Relaxed structures: Cmcm LaRh(010) on Pm-3m BaSnO3(100)

5 cells of LaRh(010) on 5 of BaSnO3(100), with [102] along [012]; the film is strained by +4.0% and +0.6% in the plane and −3.5% along its normal. The learned potential PET-MAD placed the film on the substrate, for up to three pairs of terminations. DFT then relaxed up to 6 Å on each side of the interface, with the rest of the substrate held and the rest of the film rigid, and the same atoms of each slab alone.

The interface (25 Ba, 20 La, 75 O, 20 Rh and 25 Sn atoms), relaxed in r2SCAN+rVV10:
165
Lattice="4.1233 8.2465 0 -8.2465 4.1233 0 0 0 43.2" pbc="T T F"
O -2.065 2.06 7.047
O -6.188 6.183 7.047
O -2.065 6.183 7.047
O 2.059 6.183 7.047
O -2.065 10.307 7.047
Ba -8.245 4.122 7.171
Ba -4.122 4.122 7.171
Ba 0.001 4.122 7.171
Ba -4.122 8.245 7.171
Ba 0.001 8.245 7.171
Sn -2.063 2.059 9.086
O 0 2.06 9.107
O -6.184 4.122 9.108
O -2.061 4.122 9.108
Sn -6.186 6.183 9.086
O -4.123 6.183 9.107
Sn -2.063 6.183 9.086
O 0 6.183 9.107
Sn 2.061 6.183 9.086
O -6.184 8.245 9.108
O -2.061 8.245 9.108
O 2.062 8.245 9.108
O -4.123 10.307 9.107
Sn -2.063 10.306 9.086
O 0 10.307 9.107
O -2.063 2.062 11.157
Ba -4.126 4.12 11.186
Ba -0.003 4.12 11.186
O -6.186 6.185 11.157
O -2.063 6.185 11.157
O 2.061 6.185 11.157
Ba -4.126 8.244 11.186
Ba -0.002 8.244 11.186
Ba 4.121 8.244 11.186
O -2.063 10.309 11.157
O -4.123 2.062 13.22
Sn -2.062 2.062 13.22
O 0 2.062 13.22
O -6.185 4.123 13.22
O -2.062 4.123 13.22
O 2.062 4.123 13.22
Sn -6.185 6.185 13.22
O -4.123 6.185 13.22
Sn -2.062 6.185 13.22
O 0 6.185 13.22
Sn 2.062 6.185 13.22
O -2.062 8.247 13.22
O 2.062 8.246 13.22
O -4.123 10.308 13.22
Sn -2.062 10.308 13.22
Ba 0 0 15.282
O -2.062 2.062 15.282
Ba -4.123 4.123 15.282
Ba 0 4.123 15.282
O -6.185 6.185 15.282
O -2.062 6.185 15.282
O 2.062 6.185 15.282
Ba -4.123 8.246 15.282
Ba 0 8.246 15.282
O -2.062 10.308 15.282
O -4.123 2.062 17.343
Sn -2.062 2.062 17.343
O 0 2.062 17.343
O -6.185 4.123 17.343
O -2.062 4.123 17.343
O 2.062 4.123 17.343
Sn -6.185 6.185 17.343
O -4.123 6.185 17.343
Sn -2.062 6.185 17.343
O 0 6.185 17.343
Sn 2.062 6.185 17.343
O -2.062 8.247 17.343
O 2.062 8.246 17.343
O -4.123 10.308 17.343
Sn -2.062 10.308 17.343
Ba 0 0 19.405
O -2.062 2.062 19.405
Ba -4.123 4.123 19.405
Ba 0 4.123 19.405
O -6.185 6.185 19.405
O -2.062 6.185 19.405
O 2.062 6.185 19.405
Ba -4.123 8.246 19.405
Ba 0 8.246 19.405
O -2.062 10.308 19.405
O 0.009 6.158 21.446
Sn 2.062 6.185 21.428
O 2.038 8.236 21.45
O -6.159 8.257 21.45
O -4.131 10.336 21.446
Sn -2.065 2.041 21.483
O 0.001 2.062 21.45
O -6.177 4.139 21.516
O -2.068 4.108 21.516
Sn -6.18 6.206 21.483
O -4.112 6.186 21.519
Sn -2.045 6.179 21.483
O -2.061 8.247 21.464
Sn -2.077 10.315 21.483
O -0.009 10.308 21.519
Ba -4.122 4.123 23.499
Ba -0.04 4.078 23.456
Ba -8.204 4.169 23.456
O 2.064 6.185 23.493
Ba -4.065 8.219 23.467
Ba -0.055 8.274 23.467
O -1.962 1.936 23.572
O -1.931 6.239 23.566
O -6.281 6.311 23.572
O -2.189 10.254 23.566
O -4.126 6.247 25.312
O 0.007 10.245 25.311
O -6.31 4.129 25.395
O -1.934 4.118 25.396
Sn 2.064 6.185 25.464
O -2.06 8.247 25.627
Sn -2.108 2.076 25.703
O 0.002 2.062 25.731
Sn -6.134 6.17 25.702
Sn -2.104 6.161 25.711
Sn -2.014 10.333 25.712
O 2.013 4.208 25.898
O 0.088 6.248 25.85
O 2.116 8.163 25.897
O -4.207 10.246 25.854
La -8.144 4.147 27.37
La -0.098 4.1 27.369
La -4.12 4.125 27.521
La -4.029 8.206 27.463
La -0.089 8.287 27.463
Rh -5.813 6.017 28.35
Rh -2.428 2.229 28.352
Rh -2.097 6.053 28.383
Rh -2.014 10.437 28.384
Rh 0.006 2.062 29.506
Rh 2.148 8.696 30.247
Rh -0.571 6.859 30.341
Rh -6.255 7.793 30.251
Rh -3.543 9.629 30.34
Rh -4.117 4.117 30.434
La 2.067 6.183 30.792
La -1.281 3.926 30.923
La -6.953 4.317 30.922
La -3.679 6.971 30.904
La -0.431 9.517 30.905
La -4.115 4.118 33.359
La -0.817 6.592 33.359
La -6.589 7.417 33.359
La 2.482 9.066 33.359
La -3.291 9.891 33.359
Rh -1.224 3.709 33.878
Rh -6.997 4.534 33.878
Rh 2.074 6.183 33.878
Rh -3.699 7.008 33.878
Rh -0.4 9.482 33.878
Rh -2.861 2.45 35.807
Rh 0.438 4.924 35.807
Rh -5.335 5.749 35.807
Rh -2.036 8.223 35.807
Rh -4.51 11.521 35.807
La 0.014 2.045 36.391
La -2.46 5.343 36.391
La 0.839 7.817 36.391
La -4.934 8.642 36.391
La -1.635 11.116 36.391

The strained slab of Cmcm LaRh(010) alone (20 La and 20 Rh atoms), relaxed in r2SCAN+rVV10:
40
Lattice="4.1233 8.2465 0 -8.2465 4.1233 0 0 0 21.6" pbc="T T F"
La -2.99 2.406 6.47
La 0.57 4.966 6.471
La -5.327 5.738 6.503
La 3.696 7.495 6.456
La -1.991 8.149 6.454
Rh 0.203 1.838 7.114
Rh -2.614 5.546 7.108
Rh 0.856 7.851 7.107
Rh -5.164 8.843 7.115
Rh -1.421 10.911 7.112
Rh -3.289 9.883 8.917
Rh -1.626 0.843 9.014
Rh -4.094 4.118 9.028
Rh -0.801 6.571 8.999
Rh -6.596 7.404 9.039
La -1.219 3.703 9.559
La -6.972 4.483 9.601
La 2.066 6.204 9.616
La -3.713 7.042 9.596
La -0.384 9.45 9.617
La -4.107 4.112 11.998
La -0.808 6.586 11.998
La -6.58 7.411 11.998
La 2.491 9.06 11.998
La -3.282 9.885 11.998
Rh -1.216 3.703 12.517
Rh -6.988 4.528 12.517
Rh 2.083 6.177 12.517
Rh -3.69 7.002 12.517
Rh -0.391 9.476 12.517
Rh -2.852 2.445 14.447
Rh 0.447 4.918 14.447
Rh -5.326 5.743 14.447
Rh -2.027 8.217 14.447
Rh -4.501 11.516 14.447
La 0.023 2.039 15.031
La -2.451 5.338 15.031
La 0.848 7.811 15.031
La -4.925 8.636 15.031
La -1.626 11.11 15.031
